Relaxed structures from a DFT study of Hg on C's site in C (Fd-3m)

They can include metastable forms and reference structures, such as a clean host or a free molecule. Learned potentials proposed many of the starting structures, and made any amorphous part.

A periodic cell (C215Hg, net moment 2 μB), relaxed in HSE06:
216
Lattice="0 0 10.6793 0 -10.6793 0 10.6793 0 0" pbc="T T T"
C 4.007 -10.234 0.442
C 7.563 -10.235 0.445
C 2.226 -8.459 0.446
C 5.785 -8.456 0.441
C 4.01 -6.675 0.446
C 7.564 -3.112 0.445
C 5.786 -1.333 0.445
C 9.342 -1.334 0.445
C 0.444 -10.242 0.452
C 9.339 -8.459 0.452
C 0.441 -6.676 0.451
C 7.555 -6.674 0.454
C 2.227 -4.891 0.451
C 5.792 -4.893 0.452
C 9.337 -4.892 0.451
C 0.443 -3.107 0.451
C 4.01 -3.109 0.453
C 2.225 -1.324 0.454
C 3.119 -9.35 1.328
C 6.675 -9.346 1.333
C 10.232 -9.347 1.336
C 1.336 -7.568 1.333
C 4.901 -7.568 1.328
C 8.451 -7.567 1.337
C 3.118 -5.785 1.333
C 6.676 -5.785 1.332
C 10.231 -5.784 1.336
C 1.334 -4.001 1.336
C 4.898 -4.002 1.336
C 8.45 -4 1.334
C 3.117 -2.221 1.337
C 6.674 -2.223 1.334
C 10.23 -2.22 1.334
C 1.336 -0.446 1.332
C 4.896 -0.445 1.333
C 8.453 -0.444 1.334
C 2.226 -10.248 2.209
C 5.787 -10.236 2.221
C 9.344 -10.233 2.224
C 0.446 -8.461 2.218
C 4.013 -8.462 2.211
C 7.567 -8.456 2.224
C 2.23 -6.679 2.217
C 5.799 -6.675 2.209
C 9.341 -6.675 2.221
C 0.443 -4.892 2.221
C 4.012 -4.895 2.219
C 7.556 -4.893 2.216
C 2.226 -3.111 2.221
C 5.784 -3.114 2.224
C 9.338 -3.108 2.218
C 0.444 -1.326 2.216
C 4.007 -1.337 2.224
C 7.563 -1.333 2.223
C 1.341 -9.374 3.084
C 4.9 -9.35 3.108
C 8.456 -9.344 3.114
C 3.129 -7.578 3.089
C 6.68 -7.568 3.108
C 10.236 -7.565 3.111
C 1.337 -5.787 3.106
C 4.924 -5.79 3.084
C 8.436 -5.783 3.096
C 3.116 -4.006 3.111
C 6.673 -4.002 3.11
C 10.226 -3.996 3.099
C 1.333 -2.206 3.096
C 4.895 -2.226 3.114
C 8.451 -2.221 3.112
C 3.119 -0.45 3.108
C 6.675 -0.445 3.112
C 10.232 -0.443 3.11
C 2.229 -8.511 3.947
C 4.061 -6.679 3.948
C 0.446 -10.239 3.997
C 4.013 -10.247 3.996
C 7.567 -10.234 4.001
C 5.797 -8.462 3.996
C 9.347 -8.453 4.004
C 0.455 -6.678 3.992
C 7.562 -6.675 3.999
C 2.229 -4.904 3.992
C 5.79 -4.895 3.997
C 9.305 -4.889 3.966
C 0.44 -3.075 3.966
C 4.004 -3.117 4.004
C 7.556 -3.109 3.999
C 2.226 -1.332 3.999
C 5.785 -1.337 4.001
C 9.339 -1.326 3.999
C 1.376 -7.634 4.824
C 3.184 -5.825 4.824
C 3.129 -9.369 4.88
C 6.68 -9.35 4.889
C 10.236 -9.347 4.893
C 4.92 -7.578 4.88
C 8.453 -7.565 4.893
C 6.675 -5.785 4.89
C 10.188 -5.763 4.854
C 1.314 -3.958 4.854
C 4.898 -4.006 4.893
C 8.435 -3.993 4.887
C 3.115 -2.223 4.893
C 6.672 -2.221 4.891
C 10.223 -2.205 4.887
C 4.901 -0.45 4.889
C 1.336 -0.445 4.89
C 8.451 -0.442 4.891
C 2.464 -6.915 5.545
C 0.215 -4.664 5.595
C 2.23 -10.241 5.778
C 5.799 -10.249 5.782
C 9.341 -10.236 5.783
C 0.454 -8.467 5.779
C 4.061 -8.511 5.779
C 7.562 -8.459 5.783
C 5.792 -6.679 5.778
C 9.33 -6.67 5.787
C 4.017 -4.904 5.78
C 7.557 -4.891 5.782
C 2.221 -3.1 5.787
C 5.787 -3.111 5.783
C 9.294 -3.064 5.785
C 0.441 -1.327 5.782
C 4.01 -1.332 5.783
C 7.554 -1.324 5.784
C 3.185 -7.634 6.633
Hg 1.369 -5.817 6.639
C 1.337 -9.352 6.671
C 4.925 -9.374 6.668
C 8.436 -9.362 6.675
C 6.675 -7.568 6.673
C 10.188 -7.604 6.694
C 4.903 -5.787 6.671
C 8.444 -5.782 6.676
C 3.155 -3.958 6.695
C 6.672 -4.001 6.674
C 10.172 -3.942 6.66
C 1.332 -2.214 6.676
C 4.913 -2.206 6.675
C 8.429 -2.199 6.674
C 3.118 -0.445 6.673
C 6.676 -0.446 6.673
C 10.231 -0.442 6.674
C 0.443 -10.237 7.565
C 4.012 -10.239 7.562
C 7.556 -10.242 7.564
C 2.229 -8.467 7.554
C 5.79 -8.461 7.562
C 9.305 -8.492 7.568
C 4.017 -6.678 7.554
C 7.558 -6.676 7.567
C 5.788 -4.892 7.566
C 9.324 -4.89 7.568
C 0.441 -3.094 7.568
C 4.042 -3.075 7.568
C 7.557 -3.107 7.566
C 2.227 -1.327 7.567
C 5.792 -1.326 7.564
C 9.337 -1.327 7.566
C 0.216 -6.864 7.793
C 2.414 -4.664 7.793
C 10.226 -9.359 8.462
C 3.116 -9.347 8.452
C 6.673 -9.347 8.456
C 1.314 -7.604 8.499
C 4.898 -7.565 8.452
C 8.435 -7.57 8.465
C 3.155 -5.763 8.5
C 6.672 -5.784 8.457
C 10.173 -5.798 8.514
C 4.91 -3.996 8.462
C 8.446 -4 8.458
C 1.349 -3.943 8.515
C 3.121 -2.205 8.465
C 6.674 -2.22 8.457
C 10.23 -2.216 8.458
C 1.334 -0.442 8.457
C 4.898 -0.443 8.456
C 8.45 -0.444 8.457
C 2.226 -10.236 9.347
C 5.784 -10.233 9.344
C 9.338 -10.239 9.349
C 4.004 -8.453 9.341
C 7.556 -8.459 9.349
C 5.787 -6.675 9.347
C 5.79 -3.108 9.349
C 9.342 -3.112 9.346
C 4.01 -1.326 9.349
C 7.564 -1.334 9.346
C 0.44 -8.491 9.383
C 2.221 -6.67 9.357
C 9.295 -6.673 9.393
C 0.441 -4.89 9.364
C 4.042 -4.89 9.383
C 7.557 -4.892 9.351
C 2.223 -3.064 9.393
C 0.443 -1.327 9.351
C 4.895 -9.344 10.232
C 8.451 -9.346 10.237
C 3.115 -7.565 10.235
C 6.672 -7.567 10.237
C 1.332 -5.782 10.244
C 6.674 -4 10.238
C 10.23 -4 10.242
C 4.896 -2.221 10.237
C 8.453 -2.223 10.235
C 3.117 -0.442 10.237
C 6.674 -0.444 10.235
C 10.231 -0.444 10.238
C 1.333 -9.362 10.252
C 10.223 -7.57 10.253
C 4.913 -5.783 10.252
C 8.429 -5.784 10.259
C 3.121 -3.993 10.253
C 1.335 -2.199 10.259

A periodic cell (C215Hg, charge -1, net moment 1 μB), relaxed in HSE06:
216
Lattice="0 0 10.6793 0 -10.6793 0 10.6793 0 0" pbc="T T T"
C 0.441 -10.242 0.448
C 4.009 -10.238 0.447
C 7.552 -10.247 0.444
C 5.788 -8.459 0.447
C 9.292 -8.509 0.442
C 7.56 -6.679 0.446
C 5.793 -4.891 0.448
C 9.337 -4.901 0.437
C 0.451 -3.108 0.438
C 4.059 -3.062 0.442
C 7.563 -3.11 0.443
C 2.229 -1.33 0.446
C 5.798 -1.322 0.444
C 9.34 -1.334 0.443
C 2.218 -8.469 0.45
C 4.019 -6.668 0.45
C 0.231 -6.927 0.657
C 2.477 -4.681 0.657
C 10.223 -9.368 1.345
C 3.115 -9.349 1.336
C 6.671 -9.35 1.338
C 4.899 -7.565 1.336
C 8.435 -7.578 1.342
C 6.676 -5.785 1.337
C 4.919 -3.994 1.345
C 8.455 -4.008 1.331
C 3.128 -2.205 1.342
C 6.68 -2.221 1.337
C 10.237 -2.226 1.331
C 8.451 -0.45 1.337
C 1.336 -0.447 1.337
C 4.9 -0.442 1.338
C 1.301 -7.632 1.395
C 3.182 -5.751 1.396
C 10.186 -5.825 1.382
C 1.375 -3.957 1.382
C 2.225 -10.241 2.232
C 5.784 -10.234 2.227
C 9.339 -10.246 2.229
C 4.004 -8.454 2.225
C 7.556 -8.461 2.23
C 2.226 -6.676 2.236
C 5.791 -6.675 2.232
C 0.451 -4.901 2.231
C 7.563 -4.896 2.228
C 5.796 -3.109 2.229
C 9.348 -3.119 2.22
C 0.446 -1.334 2.228
C 4.011 -1.326 2.23
C 7.566 -1.337 2.225
C 0.447 -8.509 2.276
C 9.302 -6.679 2.266
C 4.059 -4.897 2.276
C 2.229 -3.072 2.266
C 1.331 -9.373 3.143
C 4.894 -9.344 3.115
C 8.451 -9.349 3.117
C 3.115 -7.565 3.119
C 6.672 -7.569 3.119
C 10.226 -7.578 3.133
C 1.337 -5.787 3.12
C 4.924 -5.781 3.143
C 8.432 -5.79 3.136
C 3.128 -3.996 3.133
C 6.68 -4.002 3.118
C 10.237 -4.008 3.113
C 1.34 -2.203 3.136
C 4.899 -2.222 3.117
C 8.456 -2.227 3.112
C 10.232 -0.45 3.118
C 3.119 -0.443 3.119
C 6.675 -0.446 3.115
C 0.445 -10.248 4.016
C 4.006 -10.233 4.005
C 7.563 -10.236 4.005
C 2.225 -8.461 4.01
C 5.783 -8.456 4.005
C 9.338 -8.461 4.012
C 0.442 -6.679 4.008
C 4.011 -6.675 4.01
C 7.554 -6.676 4.015
C 2.229 -4.892 4.008
C 5.798 -4.895 4.016
C 9.34 -4.896 4.005
C 0.446 -3.11 4.005
C 4.011 -3.109 4.012
C 7.566 -3.114 4.002
C 2.226 -1.324 4.015
C 5.786 -1.333 4.005
C 9.343 -1.337 4.002
C 3.117 -9.347 4.894
C 6.674 -9.346 4.894
C 10.23 -9.35 4.897
C 1.334 -7.568 4.894
C 4.897 -7.567 4.894
C 8.449 -7.569 4.896
C 3.118 -5.784 4.894
C 6.673 -5.784 4.895
C 10.231 -5.785 4.892
C 1.336 -4.002 4.892
C 4.9 -4.001 4.897
C 8.451 -4.002 4.888
C 3.119 -2.22 4.896
C 6.675 -2.223 4.893
C 10.232 -2.221 4.888
C 1.334 -0.444 4.895
C 4.896 -0.444 4.894
C 8.453 -0.446 4.893
C 2.224 -10.241 5.777
C 5.785 -10.235 5.783
C 9.341 -10.234 5.784
C 0.442 -8.459 5.78
C 4.008 -8.458 5.779
C 7.563 -8.456 5.785
C 2.226 -6.676 5.779
C 5.791 -6.674 5.777
C 9.336 -6.675 5.778
C 0.441 -4.891 5.776
C 4.009 -4.892 5.78
C 7.552 -4.895 5.771
C 2.225 -3.107 5.778
C 5.784 -3.112 5.784
C 9.339 -3.109 5.772
C 0.445 -1.322 5.771
C 4.006 -1.334 5.785
C 7.563 -1.333 5.782
C 8.425 -5.781 6.645
C 10.223 -3.994 6.65
C 1.331 -2.196 6.645
C 1.335 -9.362 6.656
C 4.896 -9.346 6.672
C 8.453 -9.344 6.674
C 3.121 -7.57 6.659
C 6.674 -7.567 6.671
C 10.232 -7.565 6.669
C 1.333 -5.783 6.665
C 4.912 -5.785 6.656
C 3.115 -4.002 6.669
C 6.671 -4.001 6.668
C 4.894 -2.223 6.674
C 8.451 -2.222 6.669
C 3.117 -0.445 6.671
C 6.674 -0.444 6.672
C 10.23 -0.442 6.668
C 2.223 -8.491 7.527
C 0.438 -6.668 7.549
C 4.041 -6.673 7.527
C 2.218 -4.888 7.549
C 9.292 -4.897 7.509
C 0.447 -3.062 7.509
C 0.442 -10.238 7.559
C 4.008 -10.239 7.56
C 7.563 -10.233 7.562
C 5.789 -8.458 7.56
C 9.343 -8.454 7.564
C 7.558 -6.675 7.557
C 5.788 -4.892 7.559
C 4.004 -3.113 7.564
C 7.556 -3.109 7.557
C 2.225 -1.329 7.557
C 5.783 -1.334 7.562
C 9.338 -1.326 7.557
C 3.121 -9.359 8.448
C 1.348 -7.605 8.413
C 4.909 -7.57 8.448
C 3.155 -5.798 8.413
C 10.173 -5.751 8.386
C 8.435 -3.996 8.44
C 1.301 -3.943 8.386
C 6.672 -2.22 8.449
C 10.226 -2.205 8.44
C 8.449 -0.443 8.449
C 6.674 -9.347 8.451
C 10.232 -9.349 8.453
C 8.449 -7.565 8.453
C 6.674 -5.784 8.45
C 4.899 -4.002 8.453
C 3.115 -2.22 8.453
C 1.334 -0.444 8.45
C 4.897 -0.445 8.451
C 2.429 -6.879 9.139
C 0.231 -4.681 9.091
C 2.226 -10.239 9.342
C 5.791 -10.241 9.344
C 9.336 -10.241 9.343
C 0.438 -8.469 9.35
C 4.041 -8.491 9.345
C 7.558 -8.461 9.343
C 5.789 -6.676 9.342
C 9.332 -6.676 9.342
C 4.019 -4.888 9.35
C 7.56 -4.892 9.339
C 2.226 -3.102 9.342
C 5.791 -3.107 9.343
C 9.302 -3.072 9.339
C 0.442 -1.33 9.339
C 4.011 -1.329 9.343
C 7.554 -1.324 9.342
C 1.333 -9.353 10.235
C 4.912 -9.362 10.234
C 8.425 -9.373 10.237
C 3.155 -7.605 10.22
C 6.674 -7.568 10.234
C 4.903 -5.783 10.235
C 8.448 -5.787 10.231
C 6.676 -4.002 10.233
C 10.186 -3.957 10.193
C 1.337 -2.219 10.231
C 4.924 -2.196 10.237
C 8.432 -2.203 10.228
C 3.118 -0.444 10.234
C 6.673 -0.444 10.234
C 10.231 -0.447 10.233
C 10.173 -7.632 10.267
Hg 1.303 -5.752 10.266
C 3.182 -3.943 10.267

A periodic cell (C215Hg, charge -2), relaxed in HSE06:
216
Lattice="0 0 10.6793 0 -10.6793 0 10.6793 0 0" pbc="T T T"
C 4.229 -6.899 0.22
C 2.001 -4.671 0.22
C 0.439 -10.239 0.443
C 4.008 -10.239 0.441
C 7.576 -10.246 0.444
C 2.227 -8.464 0.446
C 5.832 -8.502 0.447
C 9.34 -8.461 0.443
C 0.436 -6.673 0.446
C 7.569 -6.678 0.441
C 5.794 -4.897 0.446
C 9.34 -4.892 0.441
C 0.398 -3.068 0.447
C 4.003 -3.106 0.446
C 7.569 -3.109 0.443
C 2.222 -1.331 0.441
C 5.791 -1.331 0.443
C 9.333 -1.324 0.444
C 6.701 -9.371 1.33
C 10.209 -9.371 1.338
C 3.115 -9.35 1.334
C 4.948 -7.618 1.298
C 8.455 -7.568 1.334
Hg 3.115 -5.785 1.334
C 6.68 -5.785 1.334
C 10.23 -5.785 1.334
C 1.282 -3.952 1.298
C 8.455 -4.002 1.334
C 3.115 -2.22 1.334
C 6.701 -2.199 1.338
C 10.209 -2.199 1.33
C 1.333 -0.445 1.334
C 4.898 -0.445 1.334
C 8.455 -0.445 1.334
C 1.282 -7.618 1.37
C 4.948 -3.952 1.37
C 2.222 -10.239 2.227
C 5.791 -10.239 2.225
C 9.333 -10.246 2.223
C 0.398 -8.502 2.221
C 4.003 -8.464 2.222
C 7.569 -8.461 2.225
C 5.794 -6.673 2.222
C 9.34 -6.678 2.227
C 0.436 -4.897 2.222
C 7.569 -4.892 2.227
C 2.227 -3.106 2.222
C 5.832 -3.068 2.221
C 9.34 -3.109 2.225
C 0.439 -1.331 2.225
C 4.008 -1.331 2.227
C 7.576 -1.324 2.223
C 2.001 -6.899 2.448
C 4.229 -4.671 2.448
C 1.326 -9.364 3.123
C 4.894 -9.347 3.113
C 8.452 -9.349 3.117
C 6.677 -7.564 3.113
C 10.216 -7.574 3.123
C 8.455 -5.785 3.116
C 6.694 -3.996 3.123
C 10.233 -4.006 3.113
C 1.336 -2.223 3.113
C 4.904 -2.206 3.123
C 8.457 -2.221 3.117
C 3.115 -0.445 3.116
C 6.679 -0.443 3.117
C 10.231 -0.448 3.117
C 3.079 -7.618 3.167
C 1.282 -5.821 3.167
C 4.948 -5.749 3.167
C 3.151 -3.952 3.167
C 0.44 -10.243 4.009
C 4.006 -10.239 4.01
C 7.564 -10.234 4.005
C 5.783 -8.453 4.002
C 9.337 -8.46 4.009
C 4.003 -6.673 4.013
C 7.569 -6.676 4.01
C 2.227 -4.897 4.013
C 9.34 -4.894 4.01
C 0.447 -3.117 4.002
C 7.573 -3.11 4.009
C 2.224 -1.331 4.01
C 5.79 -1.327 4.009
C 9.346 -1.336 4.005
C 2.228 -8.502 4.051
C 0.398 -6.672 4.051
C 5.832 -4.898 4.051
C 4.002 -3.068 4.051
C 3.111 -9.371 4.92
C 6.674 -9.344 4.893
C 10.232 -9.347 4.896
C 1.326 -7.574 4.913
C 4.894 -7.564 4.896
C 8.452 -7.568 4.898
C 3.115 -5.785 4.899
C 6.701 -5.781 4.92
C 10.209 -5.789 4.92
C 1.336 -4.006 4.896
C 4.904 -3.996 4.913
C 8.457 -4.002 4.898
C 3.119 -2.199 4.92
C 6.677 -2.223 4.896
C 10.235 -2.226 4.893
C 1.332 -0.448 4.898
C 4.898 -0.443 4.898
C 8.455 -0.445 4.895
C 2.226 -10.246 5.795
C 5.786 -10.234 5.783
C 9.344 -10.236 5.785
C 0.44 -8.46 5.792
C 4.006 -8.461 5.788
C 7.564 -8.456 5.783
C 2.222 -6.678 5.788
C 5.791 -6.676 5.788
C 9.333 -6.675 5.795
C 0.439 -4.894 5.788
C 4.008 -4.892 5.788
C 7.576 -4.895 5.795
C 2.224 -3.109 5.788
C 5.79 -3.11 5.792
C 9.346 -3.114 5.783
C 0.444 -1.336 5.783
C 4.005 -1.324 5.795
C 7.566 -1.334 5.785
C 1.332 -9.349 6.676
C 4.898 -9.349 6.671
C 8.455 -9.346 6.674
C 3.115 -7.568 6.674
C 6.679 -7.568 6.671
C 10.231 -7.568 6.676
C 1.333 -5.785 6.674
C 4.898 -5.785 6.674
C 8.455 -5.785 6.674
C 3.115 -4.002 6.674
C 6.679 -4.002 6.676
C 10.231 -4.002 6.671
C 1.332 -2.221 6.671
C 4.898 -2.221 6.676
C 8.455 -2.224 6.674
C 3.115 -0.445 6.674
C 6.676 -0.445 6.674
C 10.233 -0.445 6.674
C 0.444 -10.234 7.564
C 4.005 -10.246 7.552
C 7.566 -10.236 7.563
C 2.224 -8.461 7.559
C 5.79 -8.46 7.556
C 9.346 -8.456 7.564
C 0.439 -6.676 7.559
C 4.008 -6.678 7.559
C 7.576 -6.675 7.552
C 2.222 -4.892 7.559
C 5.791 -4.894 7.559
C 9.333 -4.895 7.552
C 0.44 -3.11 7.556
C 4.006 -3.109 7.559
C 7.564 -3.114 7.564
C 2.226 -1.324 7.552
C 5.786 -1.336 7.564
C 9.344 -1.334 7.563
C 3.119 -9.371 8.427
C 4.904 -7.574 8.435
C 8.457 -7.568 8.45
C 3.115 -5.785 8.449
C 6.701 -5.789 8.427
C 10.209 -5.781 8.427
C 1.326 -3.996 8.435
C 8.452 -4.002 8.45
C 3.111 -2.199 8.427
C 1.332 -0.443 8.45
C 4.898 -0.448 8.45
C 6.677 -9.347 8.451
C 10.235 -9.344 8.454
C 1.336 -7.564 8.451
C 4.894 -4.006 8.451
C 6.674 -2.226 8.454
C 10.232 -2.223 8.451
C 8.455 -0.445 8.452
C 2.224 -10.239 9.338
C 5.79 -10.243 9.338
C 9.346 -10.234 9.342
C 0.447 -8.453 9.345
C 4.002 -8.502 9.296
C 7.573 -8.46 9.338
C 2.227 -6.673 9.334
C 5.832 -6.672 9.296
C 9.34 -6.676 9.338
C 0.398 -4.898 9.296
C 4.003 -4.897 9.334
C 7.569 -4.894 9.338
C 2.228 -3.068 9.296
C 5.783 -3.117 9.345
C 9.337 -3.11 9.338
C 0.44 -1.327 9.338
C 4.006 -1.331 9.338
C 7.564 -1.336 9.342
C 4.904 -9.364 10.224
C 1.336 -9.347 10.235
C 8.457 -9.349 10.23
C 3.151 -7.618 10.18
C 6.694 -7.574 10.224
C 10.233 -7.564 10.235
C 4.948 -5.821 10.18
C 8.455 -5.785 10.231
C 1.282 -5.749 10.18
C 3.079 -3.952 10.18
C 6.677 -4.006 10.235
C 10.216 -3.996 10.224
C 1.326 -2.206 10.224
C 4.894 -2.223 10.235
C 8.452 -2.221 10.23
C 3.115 -0.445 10.231
C 6.679 -0.448 10.23
C 10.231 -0.443 10.23
